Relaxed structures: bilayer LuOBr

The layers stand free in vacuum.

One layer alone (2 Br, 2 Lu and 2 O atoms), relaxed in r2SCAN+rVV10:
6
Lattice="3.7385 0 0 0 3.7385 0 0 0 29.16" pbc="T T F"
Br 1.869 0 15.991
Lu 0 1.869 17.638
O 0 0 18.746
O 1.869 1.869 18.746
Lu 1.869 0 19.855
Br 0 1.869 21.503
